Relaxed structures from a DFT study of the fcc Cu(111) / 3 atomic planes of N-terminated rock-salt TiN(111) / fcc Cu(111) junction

They can include metastable forms and reference structures, such as a clean host or a free molecule. Learned potentials proposed many of the starting structures, and made any amorphous part.

The stack (Cu130N18Ti9), relaxed in r2SCAN under constraints:
157
Lattice="9.0703 0 0 -4.5351 7.8551 0 0 0 35" pbc="T T F"
Cu 5.233 0.201 6.5
Cu 2.791 0.806 6.5
Cu 0.349 1.41 6.5
Cu 6.977 2.014 6.5
Cu 4.535 2.618 6.5
Cu 2.093 3.223 6.5
Cu -0.349 3.827 6.5
Cu 6.279 4.431 6.5
Cu 3.837 5.035 6.5
Cu 1.395 5.64 6.5
Cu -1.047 6.244 6.5
Cu -3.489 6.848 6.5
Cu 3.14 7.452 6.5
Cu 1.395 0.403 8.572
Cu 8.024 1.007 8.572
Cu 5.582 1.611 8.572
Cu 3.14 2.216 8.572
Cu 0.698 2.82 8.572
Cu -1.744 3.424 8.572
Cu 4.884 4.028 8.572
Cu 2.442 4.632 8.572
Cu 0 5.237 8.572
Cu -2.442 5.841 8.572
Cu 4.186 6.445 8.572
Cu 1.744 7.049 8.572
Cu -0.698 7.654 8.572
Cu 6.617 0.585 10.624
Cu -0.697 2.406 10.607
Cu 5.922 3.012 10.607
Cu 3.489 3.622 10.64
Cu 1.056 4.221 10.629
Cu -1.402 4.83 10.61
Cu 5.219 5.443 10.631
Cu 2.787 6.035 10.638
Cu 0.342 6.631 10.637
Cu 4.528 7.852 10.639
Cu 4.176 1.19 10.653
Cu 1.754 1.807 10.656
Cu -2.106 7.253 10.657
Cu 6.969 1.996 12.644
Cu -0.345 3.819 12.649
Cu 5.216 0.154 12.724
Cu 0.359 1.414 12.696
Cu 4.531 2.6 12.693
Cu 2.125 3.226 12.74
Cu 6.265 4.433 12.653
Cu 3.826 5.047 12.732
Cu 1.407 5.622 12.721
Cu -1.068 6.24 12.699
Cu -3.523 6.867 12.741
Cu 3.124 7.434 12.717
Cu 2.787 0.797 12.803
Cu -1.754 3.412 14.625
Cu 8.045 1.022 14.68
Cu 5.61 1.573 14.684
Cu 0.695 2.86 14.709
Cu 4.884 3.988 14.695
Cu -0.038 5.235 14.685
Cu -2.49 5.817 14.712
Cu 1.761 7.054 14.843
Cu 1.349 0.429 14.911
Cu 3.168 2.217 14.904
Cu 2.418 4.621 14.902
Cu 4.187 6.419 14.9
Cu -0.703 7.603 14.914
N 2.752 0.786 16.317
N 2.759 6.044 16.339
N 5.785 0.723 16.378
N -0.23 0.779 16.399
N 4.219 3.388 16.388
N 1.284 3.482 16.408
N -3.375 6.013 16.401
N -0.304 6.055 16.387
N -1.815 3.409 16.487
Ti 4.3 1.687 17.388
Ti -1.804 6.911 17.391
Ti 1.208 1.682 17.489
Ti 7.322 1.66 17.477
Ti -0.328 4.283 17.496
Ti 5.787 4.261 17.485
Ti 1.228 6.9 17.487
Ti 2.693 4.258 17.586
Ti 4.262 6.887 17.582
N -0.261 2.534 18.487
N 5.711 2.461 18.566
N 2.776 2.555 18.585
N -1.846 5.164 18.575
N 1.21 5.219 18.596
N 2.765 7.743 18.587
N -3.236 7.786 18.572
N -0.298 7.754 18.635
N 4.242 5.158 18.657
Cu 4.578 1.323 20.072
Cu 3.827 3.727 20.069
Cu 5.647 5.515 20.062
Cu 3.163 6.196 20.06
Cu 0.699 6.745 20.132
Cu -1.727 7.379 20.073
Cu 0.415 0.127 20.261
Cu 7.034 0.708 20.289
Cu 2.112 1.956 20.279
Cu -0.32 2.532 20.348
Cu 6.3 3.083 20.265
Cu 1.385 4.371 20.29
Cu -1.05 4.921 20.293
Cu 3.169 0.897 22.241
Cu 4.871 2.718 22.233
Cu 4.209 5.147 22.171
Cu -3.088 6.932 22.233
Cu 5.589 0.322 22.253
Cu 0.73 1.511 22.321
Cu 7.34 2.125 22.324
Cu 2.465 3.344 22.281
Cu 0.026 3.948 22.329
Cu -2.434 4.53 22.277
Cu 1.779 5.789 22.251
Cu -0.664 6.365 22.257
Cu 3.528 7.558 22.275
Cu 1.776 0.5 24.342
Cu 5.94 1.723 24.345
Cu 3.506 2.321 24.333
Cu 5.242 4.137 24.317
Cu 2.819 4.754 24.321
Cu 0.378 5.359 24.349
Cu -2.068 5.947 24.334
Cu 4.567 6.546 24.316
Cu 2.119 7.168 24.336
Cu -0.326 7.764 24.336
Cu 8.398 1.114 24.364
Cu 1.074 2.932 24.366
Cu -1.378 3.537 24.367
Cu 0.367 0.103 26.402
Cu 6.996 0.707 26.402
Cu 4.554 1.311 26.402
Cu 2.112 1.916 26.402
Cu -0.33 2.52 26.402
Cu 6.298 3.124 26.402
Cu 3.856 3.728 26.402
Cu 1.414 4.333 26.402
Cu -1.028 4.937 26.402
Cu 5.6 5.541 26.402
Cu 3.158 6.145 26.402
Cu 0.716 6.749 26.402
Cu -1.726 7.354 26.402
Cu 5.6 0.304 28.474
Cu 3.158 0.908 28.474
Cu 0.716 1.513 28.474
Cu 7.345 2.117 28.474
Cu 4.903 2.721 28.474
Cu 2.461 3.325 28.474
Cu 0.019 3.93 28.474
Cu -2.423 4.534 28.474
Cu 4.205 5.138 28.474
Cu 1.763 5.742 28.474
Cu -0.679 6.347 28.474
Cu -3.121 6.951 28.474
Cu 3.507 7.555 28.474

The stack (Cu130N18Ti9), relaxed in r2SCAN under constraints:
157
Lattice="9.0703 0 0 -4.5351 7.8551 0 0 0 35" pbc="T T F"
Cu 5.233 0.201 6.5
Cu 2.791 0.806 6.5
Cu 0.349 1.41 6.5
Cu 6.977 2.014 6.5
Cu 4.535 2.618 6.5
Cu 2.093 3.223 6.5
Cu -0.349 3.827 6.5
Cu 6.279 4.431 6.5
Cu 3.837 5.035 6.5
Cu 1.395 5.64 6.5
Cu -1.047 6.244 6.5
Cu -3.489 6.848 6.5
Cu 3.14 7.452 6.5
Cu 1.395 0.403 8.572
Cu 8.024 1.007 8.572
Cu 5.582 1.611 8.572
Cu 3.14 2.216 8.572
Cu 0.698 2.82 8.572
Cu -1.744 3.424 8.572
Cu 4.884 4.028 8.572
Cu 2.442 4.632 8.572
Cu 0 5.237 8.572
Cu -2.442 5.841 8.572
Cu 4.186 6.445 8.572
Cu 1.744 7.049 8.572
Cu -0.698 7.654 8.572
Cu 6.615 0.611 10.626
Cu 4.179 1.202 10.635
Cu 1.737 1.796 10.642
Cu 5.922 3.018 10.642
Cu 3.476 3.604 10.625
Cu 5.235 5.428 10.608
Cu 2.782 6.032 10.603
Cu 0.35 6.64 10.636
Cu -2.081 7.242 10.632
Cu 4.532 7.852 10.609
Cu -0.711 2.418 10.662
Cu 1.036 4.206 10.653
Cu -1.384 4.826 10.66
Cu 3.827 5.016 12.639
Cu 3.128 7.456 12.641
Cu 5.219 0.212 12.713
Cu 2.801 0.79 12.73
Cu 0.329 1.405 12.706
Cu 6.944 2.034 12.745
Cu 4.513 2.597 12.717
Cu 2.075 3.171 12.735
Cu 6.292 4.433 12.699
Cu 1.39 5.61 12.684
Cu -1.012 6.246 12.746
Cu -3.478 6.841 12.652
Cu -0.355 3.815 12.816
Cu 4.179 6.434 14.61
Cu 1.359 0.405 14.697
Cu 7.976 0.978 14.717
Cu 4.907 4.036 14.668
Cu 2.47 4.593 14.689
Cu -2.439 5.877 14.718
Cu 1.737 7.008 14.652
Cu 5.582 1.582 14.869
Cu 3.147 2.222 14.89
Cu 0.682 2.768 14.932
Cu -1.782 3.444 14.948
Cu 0.03 5.237 14.915
Cu -0.727 7.648 14.898
N 4.202 1.229 16.337
N -0.337 3.824 16.348
N 7.116 1.245 16.399
N 1.116 1.251 16.397
N 2.715 3.769 16.389
N 5.754 3.885 16.383
N 1.164 6.41 16.366
N -1.8 6.507 16.405
N 4.19 6.468 16.47
Ti 4.196 4.684 17.379
Ti 1.143 4.781 17.42
Ti 2.714 7.318 17.393
Ti -0.301 2.095 17.489
Ti -1.904 4.729 17.489
Ti -3.371 7.339 17.489
Ti 5.722 2.042 17.557
Ti 2.669 2.138 17.6
Ti -0.384 7.36 17.585
N 2.675 0.354 18.508
N 8.665 0.315 18.573
N 5.7 0.412 18.612
N 1.11 2.938 18.595
N 7.201 2.998 18.63
N 4.15 3.054 18.59
N -0.252 5.578 18.579
N 2.662 5.593 18.642
N 5.75 5.572 18.581
Cu -0.428 3.377 20.031
Cu 6.177 4.054 20.044
Cu 6.83 1.585 20.063
Cu 3.713 4.601 20.089
Cu 1.279 5.241 20.108
Cu 3.052 7.029 20.081
Cu 0.229 0.945 20.261
Cu 4.39 2.229 20.289
Cu 1.953 2.787 20.311
Cu -1.116 5.844 20.26
Cu -3.569 6.417 20.281
Cu 0.588 7.669 20.325
Cu 2.681 0.388 20.369
Cu 7.872 0.576 22.233
Cu 7.215 3.007 22.162
Cu 4.785 3.651 22.243
Cu -0.084 4.788 22.232
Cu 4.059 6.032 22.248
Cu 5.47 1.212 22.294
Cu 3.033 1.806 22.34
Cu 0.568 2.389 22.28
Cu 2.347 4.225 22.261
Cu -2.539 5.417 22.271
Cu 1.641 6.61 22.265
Cu -0.802 7.221 22.336
Cu -3.267 7.836 22.327
Cu 6.511 0.182 24.342
Cu -0.826 1.996 24.318
Cu 5.824 2.616 24.325
Cu 0.938 3.804 24.337
Cu -1.499 4.405 24.316
Cu 5.123 5.026 24.336
Cu 2.681 5.621 24.343
Cu 4.406 7.435 24.347
Cu 4.078 0.79 24.375
Cu 1.625 1.394 24.371
Cu 3.385 3.218 24.353
Cu 0.245 6.211 24.352
Cu -2.206 6.825 24.369
Cu 2.674 0.377 26.406
Cu 0.232 0.981 26.406
Cu 6.861 1.586 26.406
Cu 4.419 2.19 26.406
Cu 1.977 2.794 26.406
Cu -0.465 3.398 26.406
Cu 6.163 4.003 26.406
Cu 3.721 4.607 26.406
Cu 1.279 5.211 26.406
Cu -1.163 5.815 26.406
Cu -3.605 6.419 26.406
Cu 3.023 7.024 26.406
Cu 0.581 7.628 26.406
Cu 7.907 0.579 28.478
Cu 5.465 1.183 28.478
Cu 3.023 1.787 28.478
Cu 0.581 2.391 28.478
Cu 7.209 2.995 28.478
Cu 4.767 3.6 28.478
Cu 2.325 4.204 28.478
Cu -0.117 4.808 28.478
Cu -2.559 5.412 28.478
Cu 4.07 6.017 28.478
Cu 1.628 6.621 28.478
Cu -0.814 7.225 28.478
Cu -3.256 7.829 28.478

The stack (Cu130N18Ti9), relaxed in r2SCAN under constraints:
157
Lattice="9.0703 0 0 -4.5351 7.8551 0 0 0 35" pbc="T T F"
Cu 5.233 0.201 6.5
Cu 2.791 0.806 6.5
Cu 0.349 1.41 6.5
Cu 6.977 2.014 6.5
Cu 4.535 2.618 6.5
Cu 2.093 3.223 6.5
Cu -0.349 3.827 6.5
Cu 6.279 4.431 6.5
Cu 3.837 5.035 6.5
Cu 1.395 5.64 6.5
Cu -1.047 6.244 6.5
Cu -3.489 6.848 6.5
Cu 3.14 7.452 6.5
Cu 1.395 0.403 8.572
Cu 8.024 1.007 8.572
Cu 5.582 1.611 8.572
Cu 3.14 2.216 8.572
Cu 0.698 2.82 8.572
Cu -1.744 3.424 8.572
Cu 4.884 4.028 8.572
Cu 2.442 4.632 8.572
Cu 0 5.237 8.572
Cu -2.442 5.841 8.572
Cu 4.186 6.445 8.572
Cu 1.744 7.049 8.572
Cu -0.698 7.654 8.572
Cu 1.747 1.802 10.607
Cu -0.708 2.41 10.605
Cu 5.932 3.015 10.637
Cu 3.5 3.614 10.632
Cu 1.042 4.227 10.614
Cu -1.407 4.84 10.629
Cu 5.227 5.429 10.63
Cu 2.785 6.026 10.64
Cu -2.098 7.248 10.635
Cu 4.522 7.836 10.62
Cu 6.618 0.584 10.656
Cu 4.2 1.2 10.661
Cu 0.34 6.648 10.667
Cu 0.339 1.396 12.635
Cu 2.81 0.807 12.693
Cu 6.972 1.99 12.693
Cu 4.572 2.617 12.748
Cu 2.102 3.212 12.654
Cu -0.362 3.832 12.652
Cu 6.267 4.436 12.714
Cu 3.848 5.014 12.722
Cu 1.381 5.635 12.714
Cu -1.074 6.263 12.741
Cu -3.506 6.829 12.695
Cu 3.121 7.405 12.727
Cu 5.232 0.19 12.835
Cu 1.416 0.413 14.646
Cu 0.688 2.812 14.62
Cu 8.056 0.97 14.684
Cu 3.144 2.246 14.715
Cu -1.749 3.383 14.679
Cu 2.41 4.629 14.704
Cu -0.044 5.214 14.724
Cu -2.445 5.806 14.835
Cu 4.197 6.447 14.824
Cu 5.623 1.613 14.94
Cu 4.861 4.016 14.906
Cu 1.737 6.999 14.969
Cu -0.746 7.674 14.958
N 5.197 5.495 16.314
N 5.201 0.23 16.354
N 8.233 0.17 16.389
N 2.202 0.292 16.377
N 6.683 2.838 16.395
N 3.688 2.95 16.403
N -0.927 5.516 16.393
N 2.12 5.489 16.403
N 0.616 2.887 16.482
Ti 0.7 1.144 17.373
Ti 3.639 1.088 17.523
Ti 6.681 1.183 17.517
Ti -0.872 3.689 17.467
Ti 2.167 3.785 17.463
Ti -2.392 6.28 17.478
Ti 0.638 6.365 17.493
Ti 3.668 6.445 17.505
Ti 5.108 3.727 17.611
N 5.192 1.984 18.502
N 2.12 1.92 18.581
N -0.876 2.033 18.59
N 0.608 4.637 18.63
N 3.606 4.579 18.608
N -2.424 4.701 18.597
N -0.847 7.235 18.581
N 2.199 7.209 18.59
N -3.926 7.23 18.67
Cu 0.184 3.248 20.041
Cu 2.017 5.042 20.03
Cu -0.467 5.718 20.014
Cu 0.945 0.846 20.08
Cu 3.714 6.911 20.149
Cu -2.927 6.269 20.158
Cu 3.396 0.232 20.282
Cu 7.554 1.479 20.304
Cu 2.662 2.614 20.272
Cu 6.82 3.891 20.299
Cu 4.39 4.449 20.339
Cu 1.314 7.502 20.261
Cu 5.118 2.05 20.364
Cu 0.573 4.671 22.149
Cu 1.233 2.244 22.238
Cu 2.345 6.453 22.244
Cu 8.608 0.426 22.27
Cu 6.168 1.03 22.332
Cu 3.704 1.649 22.331
Cu -1.167 2.872 22.29
Cu 5.467 3.466 22.349
Cu 2.996 4.054 22.293
Cu -1.851 5.312 22.256
Cu 4.776 5.888 22.29
Cu -0.111 7.081 22.271
Cu -2.578 7.702 22.262
Cu -0.127 1.847 24.347
Cu 1.605 3.661 24.324
Cu -0.813 4.278 24.328
Cu 3.368 5.469 24.35
Cu 0.93 6.068 24.318
Cu -1.515 6.69 24.344
Cu 7.212 0.021 24.356
Cu 4.763 0.634 24.371
Cu 2.305 1.247 24.353
Cu 6.513 2.452 24.379
Cu 4.058 3.059 24.378
Cu 5.818 4.88 24.365
Cu -3.957 7.288 24.354
Cu 3.363 0.229 26.413
Cu 0.921 0.833 26.413
Cu 7.549 1.437 26.413
Cu 5.107 2.042 26.413
Cu 2.665 2.646 26.413
Cu 0.223 3.25 26.413
Cu -2.219 3.854 26.413
Cu 4.409 4.458 26.413
Cu 1.967 5.063 26.413
Cu -0.475 5.667 26.413
Cu -2.917 6.271 26.413
Cu 3.712 6.875 26.413
Cu 1.27 7.48 26.413
Cu 8.596 0.43 28.485
Cu 6.154 1.034 28.485
Cu 3.712 1.639 28.485
Cu 1.27 2.243 28.485
Cu -1.172 2.847 28.485
Cu 5.456 3.451 28.485
Cu 3.014 4.056 28.485
Cu 0.572 4.66 28.485
Cu -1.87 5.264 28.485
Cu 4.758 5.868 28.485
Cu 2.316 6.473 28.485
Cu -0.126 7.077 28.485
Cu -2.568 7.681 28.485

The stack (Cu129N18Ti9), relaxed in r2SCAN under constraints:
156
Lattice="9.0703 0 0 -4.5351 7.8551 0 0 0 35" pbc="T T F"
Cu 5.233 0.201 6.5
Cu 2.791 0.806 6.5
Cu 0.349 1.41 6.5
Cu 6.977 2.014 6.5
Cu 4.535 2.618 6.5
Cu 2.093 3.223 6.5
Cu -0.349 3.827 6.5
Cu 6.279 4.431 6.5
Cu 3.837 5.035 6.5
Cu 1.395 5.64 6.5
Cu -1.047 6.244 6.5
Cu -3.489 6.848 6.5
Cu 3.14 7.452 6.5
Cu 1.395 0.403 8.572
Cu 8.024 1.007 8.572
Cu 5.582 1.611 8.572
Cu 3.14 2.216 8.572
Cu 0.698 2.82 8.572
Cu -1.744 3.424 8.572
Cu 4.884 4.028 8.572
Cu 2.442 4.632 8.572
Cu 0 5.237 8.572
Cu -2.442 5.841 8.572
Cu 4.186 6.445 8.572
Cu 1.744 7.049 8.572
Cu -0.698 7.654 8.572
Cu 6.612 0.612 10.628
Cu 4.181 1.202 10.638
Cu 1.738 1.798 10.64
Cu 5.922 3.021 10.64
Cu 3.476 3.605 10.624
Cu 5.233 5.429 10.607
Cu 2.779 6.033 10.602
Cu 0.348 6.643 10.644
Cu -2.081 7.243 10.631
Cu 4.529 7.852 10.606
Cu -0.712 2.42 10.657
Cu 1.036 4.209 10.656
Cu -1.385 4.83 10.663
Cu 3.821 5.019 12.637
Cu -3.48 6.841 12.645
Cu 3.122 7.455 12.639
Cu 5.217 0.215 12.732
Cu 2.807 0.789 12.728
Cu 0.328 1.408 12.693
Cu 6.939 2.036 12.736
Cu 4.515 2.601 12.718
Cu 2.076 3.174 12.734
Cu 6.286 4.439 12.7
Cu 1.387 5.619 12.692
Cu -0.353 3.817 12.813
Cu -1.016 6.251 12.758
Cu 4.177 6.442 14.603
Cu 1.362 0.404 14.669
Cu 7.974 0.983 14.695
Cu 4.888 4.047 14.671
Cu 2.464 4.6 14.693
Cu -2.448 5.883 14.73
Cu 1.737 7.012 14.679
Cu 5.575 1.59 14.896
Cu 3.147 2.222 14.87
Cu 0.684 2.755 14.94
Cu -1.789 3.443 14.912
Cu 0.035 5.245 14.916
Cu -0.721 7.641 14.959
N -0.35 3.824 16.301
N 1.129 1.24 16.369
N 4.167 1.229 16.352
N 7.106 1.216 16.365
N 2.716 3.77 16.382
N 5.732 3.831 16.359
N 1.132 6.415 16.392
N -1.78 6.512 16.415
N 4.21 6.429 16.46
Ti -1.906 4.699 17.389
Ti 1.131 4.695 17.439
Ti 2.654 7.289 17.407
Ti -3.408 7.383 17.436
Ti -0.336 2.069 17.549
Ti 2.71 2.108 17.531
Ti 4.202 4.729 17.458
Ti 5.742 2.009 17.572
Ti -0.388 7.274 17.687
N 8.73 0.34 18.481
N 1.129 2.996 18.521
N 7.17 2.968 18.53
N 5.742 0.296 18.598
N 2.686 0.376 18.619
N 4.143 2.955 18.633
N -0.349 5.532 18.614
N 5.759 5.539 18.563
N 2.699 5.556 18.555
Cu 5.419 3.496 20.041
Cu 2.911 4.138 19.979
Cu -1.877 5.403 20.03
Cu 3.599 1.627 20.082
Cu 4.694 5.968 20.118
Cu 2.165 6.604 20.105
Cu 0.477 4.776 20.197
Cu 8.504 0.508 20.322
Cu 6.001 1.056 20.309
Cu 1.15 2.343 20.287
Cu -1.275 2.906 20.304
Cu -2.643 7.76 20.281
Cu 3.96 3.128 22.124
Cu 5.738 4.936 22.147
Cu 3.261 5.556 22.146
Cu 1.537 3.77 22.235
Cu -0.907 4.362 22.242
Cu 0.821 6.182 22.225
Cu 7.089 0.1 22.284
Cu 4.623 0.708 22.271
Cu 2.225 1.318 22.266
Cu -0.22 1.924 22.317
Cu 6.385 2.522 22.268
Cu -1.604 6.74 22.25
Cu -4.05 7.336 22.279
Cu 4.314 4.543 24.243
Cu 3.255 0.308 24.323
Cu 0.824 0.912 24.34
Cu 7.443 1.523 24.34
Cu 4.992 2.137 24.31
Cu 2.571 2.742 24.297
Cu 0.131 3.345 24.328
Cu 6.752 3.941 24.302
Cu 1.882 5.156 24.299
Cu -0.565 5.752 24.311
Cu -3.012 6.337 24.315
Cu 3.616 6.95 24.316
Cu 1.163 7.565 24.322
Cu 8.491 0.508 26.373
Cu 6.049 1.113 26.373
Cu 3.607 1.717 26.373
Cu 1.165 2.321 26.373
Cu -1.277 2.925 26.373
Cu 5.351 3.53 26.373
Cu 2.909 4.134 26.373
Cu 0.467 4.738 26.373
Cu -1.975 5.342 26.373
Cu 4.654 5.946 26.373
Cu 2.212 6.551 26.373
Cu -0.23 7.155 26.373
Cu -2.672 7.759 26.373
Cu 7.096 0.106 28.445
Cu 4.654 0.71 28.445
Cu 2.212 1.314 28.445
Cu -0.23 1.918 28.445
Cu 6.398 2.522 28.445
Cu 3.956 3.127 28.445
Cu 1.514 3.731 28.445
Cu -0.928 4.335 28.445
Cu 5.7 4.939 28.445
Cu 3.258 5.544 28.445
Cu 0.816 6.148 28.445
Cu -1.626 6.752 28.445
Cu -4.068 7.356 28.445

The stack (Cu128N18Ti9), relaxed in r2SCAN under constraints:
155
Lattice="9.0703 0 0 -4.5351 7.8551 0 0 0 35" pbc="T T F"
Cu 7.272 0.445 6.5
Cu 4.83 1.049 6.5
Cu 2.388 1.653 6.5
Cu -0.054 2.258 6.5
Cu 6.574 2.862 6.5
Cu 4.132 3.466 6.5
Cu 1.69 4.07 6.5
Cu -0.752 4.675 6.5
Cu 5.876 5.279 6.5
Cu 3.434 5.883 6.5
Cu 0.992 6.487 6.5
Cu -1.45 7.091 6.5
Cu -3.892 7.696 6.5
Cu 5.876 0.042 8.572
Cu 3.434 0.646 8.572
Cu 0.992 1.251 8.572
Cu 7.62 1.855 8.572
Cu 5.178 2.459 8.572
Cu 2.736 3.063 8.572
Cu 0.294 3.667 8.572
Cu -2.148 4.272 8.572
Cu 4.481 4.876 8.572
Cu 2.039 5.48 8.572
Cu -0.403 6.084 8.572
Cu -2.845 6.689 8.572
Cu 3.783 7.293 8.572
Cu 2.015 0.224 10.637
Cu 6.229 1.442 10.642
Cu 3.771 2.042 10.602
Cu 1.328 2.648 10.637
Cu -1.088 3.248 10.641
Cu 5.533 3.861 10.608
Cu 3.074 4.476 10.601
Cu 0.636 5.079 10.624
Cu -1.801 5.668 10.629
Cu 4.823 6.286 10.645
Cu 2.379 6.902 10.639
Cu -0.07 7.486 10.624
Cu -0.409 0.838 10.717
Cu 4.121 3.464 12.609
Cu 4.814 1.025 12.67
Cu 2.359 1.621 12.671
Cu 6.599 2.854 12.683
Cu 1.664 4.082 12.667
Cu -0.739 4.676 12.706
Cu 5.889 5.274 12.694
Cu 3.416 5.902 12.677
Cu 0.956 6.502 12.693
Cu -1.468 7.052 12.698
Cu 7.245 0.434 12.824
Cu -0.054 2.263 12.826
Cu -3.887 7.671 12.834
Cu 5.159 2.471 14.608
Cu 2.734 3.052 14.605
Cu 4.453 4.863 14.634
Cu 3.417 0.599 14.658
Cu -2.128 4.276 14.707
Cu 1.995 5.502 14.662
Cu 5.751 0 14.91
Cu 1.021 1.267 14.924
Cu 7.565 1.852 14.916
Cu 0.301 3.783 14.885
Cu -2.771 6.604 14.944
Cu 3.782 7.239 14.911
N 4.17 0.006 16.31
N 7.133 0.027 16.337
N -0.361 2.599 16.328
N 1.113 5.166 16.314
N -1.971 5.255 16.35
N 2.597 2.543 16.396
N 5.685 2.625 16.388
N 4.111 5.253 16.434
N -3.471 7.785 16.38
Ti 4.12 3.486 17.297
Ti -0.419 6.073 17.272
Ti -0.396 0.86 17.39
Ti 2.707 0.853 17.427
Ti 2.612 6.092 17.446
Ti 1.093 3.47 17.51
Ti 7.057 3.478 17.479
Ti 5.645 0.842 17.605
Ti -3.429 6.111 17.636
N 4.083 1.708 18.51
N 7.168 1.786 18.511
N -0.368 4.397 18.526
N 1.122 6.934 18.467
N 1.053 1.724 18.575
N 2.629 4.306 18.56
N 5.591 4.321 18.594
N -1.868 6.926 18.552
N 4.114 7.015 18.59
Cu 0.377 0.53 20.015
Cu 2.18 2.455 20.001
Cu -0.347 3.041 19.969
Cu 3.996 4.311 19.994
Cu 1.429 4.923 19.987
Cu -1.086 5.563 19.961
Cu 2.803 0.033 20.204
Cu 6.33 3.716 20.246
Cu 3.213 6.666 20.232
Cu 7.011 1.26 20.296
Cu 4.586 1.842 20.297
Cu 0.758 7.304 20.267
Cu 0.728 2.049 22.078
Cu 2.502 3.878 22.08
Cu 0.028 4.494 22.066
Cu 8.082 0.229 22.233
Cu 3.148 1.459 22.223
Cu 7.387 2.69 22.231
Cu 4.932 3.288 22.234
Cu -2.391 5.116 22.206
Cu 4.255 5.666 22.206
Cu 1.796 6.264 22.222
Cu -0.676 6.892 22.211
Cu -3.121 7.492 22.201
Cu 5.625 0.847 22.294
Cu 1.085 3.473 24.186
Cu 4.214 0.45 24.295
Cu 1.764 1.064 24.264
Cu -0.652 1.664 24.265
Cu 5.975 2.27 24.3
Cu 3.518 2.87 24.262
Cu -1.339 4.087 24.265
Cu 5.281 4.681 24.279
Cu 2.833 5.265 24.263
Cu 0.389 5.88 24.257
Cu -2.057 6.499 24.274
Cu 4.575 7.088 24.278
Cu 2.138 7.69 24.301
Cu 2.825 0.04 26.331
Cu 0.383 0.644 26.331
Cu 7.011 1.248 26.331
Cu 4.569 1.853 26.331
Cu 2.127 2.457 26.331
Cu -0.315 3.061 26.331
Cu 6.313 3.665 26.331
Cu 3.871 4.27 26.331
Cu 1.429 4.874 26.331
Cu -1.013 5.478 26.331
Cu -3.455 6.082 26.331
Cu 3.173 6.687 26.331
Cu 0.731 7.291 26.331
Cu 8.057 0.241 28.403
Cu 5.615 0.846 28.403
Cu 3.173 1.45 28.403
Cu 0.731 2.054 28.403
Cu 7.36 2.658 28.403
Cu 4.918 3.263 28.403
Cu 2.476 3.867 28.403
Cu 0.034 4.471 28.403
Cu -2.408 5.075 28.403
Cu 4.22 5.68 28.403
Cu 1.778 6.284 28.403
Cu -0.664 6.888 28.403
Cu -3.106 7.492 28.403

One of the parted halves (Cu65N18Ti9), relaxed in r2SCAN with the first 26 atoms held:
92
Lattice="9.0703 0 0 -4.5351 7.8551 0 0 0 35" pbc="T T F"
Cu 5.233 0.201 6.5
Cu 2.791 0.806 6.5
Cu 0.349 1.41 6.5
Cu 6.977 2.014 6.5
Cu 4.535 2.618 6.5
Cu 2.093 3.223 6.5
Cu -0.349 3.827 6.5
Cu 6.279 4.431 6.5
Cu 3.837 5.035 6.5
Cu 1.395 5.64 6.5
Cu -1.047 6.244 6.5
Cu -3.489 6.848 6.5
Cu 3.14 7.452 6.5
Cu 1.395 0.403 8.572
Cu 8.024 1.007 8.572
Cu 5.582 1.611 8.572
Cu 3.14 2.216 8.572
Cu 0.698 2.82 8.572
Cu -1.744 3.424 8.572
Cu 4.884 4.028 8.572
Cu 2.442 4.632 8.572
Cu 0 5.237 8.572
Cu -2.442 5.841 8.572
Cu 4.186 6.445 8.572
Cu 1.744 7.049 8.572
Cu -0.698 7.654 8.572
Cu 6.614 0.616 10.619
Cu 3.478 3.595 10.609
Cu 1.026 4.204 10.618
Cu 5.248 5.426 10.619
Cu 2.785 6.034 10.569
Cu 0.326 6.652 10.609
Cu -4.52 7.854 10.611
Cu 4.164 1.216 10.651
Cu 1.732 1.782 10.651
Cu -0.708 2.406 10.692
Cu 5.924 3.016 10.692
Cu -1.399 4.823 10.692
Cu -2.077 7.248 10.652
Cu 3.825 4.994 12.576
Cu 1.362 5.648 12.576
Cu 3.16 7.455 12.577
Cu 5.204 0.244 12.667
Cu 2.049 3.169 12.667
Cu -3.441 6.83 12.669
Cu 2.782 0.796 12.818
Cu 0.361 1.371 12.778
Cu 6.987 2.004 12.8
Cu 4.491 2.605 12.776
Cu -0.367 3.833 12.8
Cu 6.262 4.406 12.799
Cu -1.04 6.267 12.778
Cu 2.362 4.66 14.517
Cu 4.176 6.351 14.517
Cu 1.802 7.077 14.517
Cu 8.08 0.858 14.849
Cu 4.722 4.024 14.847
Cu 0.074 5.352 14.85
Cu 5.635 1.642 14.883
Cu 0.616 2.841 14.885
Cu -2.447 5.75 14.885
Cu 1.398 0.249 15.015
Cu 2.998 2.262 15.015
Cu -0.593 7.726 15.016
Cu -1.756 3.41 15.089
N 3.064 4.055 16.095
N 0.928 6.772 16.096
N 4.347 7.263 16.094
N 4.273 1.481 16.219
N 1.438 1.744 16.221
N 7.11 1.74 16.2
N -0.209 4.071 16.199
N 5.97 4.422 16.199
N -1.908 7.011 16.219
Ti 4.328 5.097 17.479
Ti 1.198 5.155 17.48
Ti 2.811 7.837 17.478
Ti 2.806 2.546 17.707
Ti 5.851 2.494 17.697
Ti -0.23 2.601 17.695
Ti -1.818 5.136 17.696
Ti -0.251 7.746 17.708
Ti -3.289 7.795 17.707
N 2.78 6.03 18.057
N -0.312 0.815 18.38
N 5.82 0.751 18.399
N 1.293 3.447 18.398
N 4.344 3.457 18.381
N -3.312 6.034 18.398
N -0.23 5.96 18.382
N 2.779 0.793 18.456
N -1.755 3.411 18.487
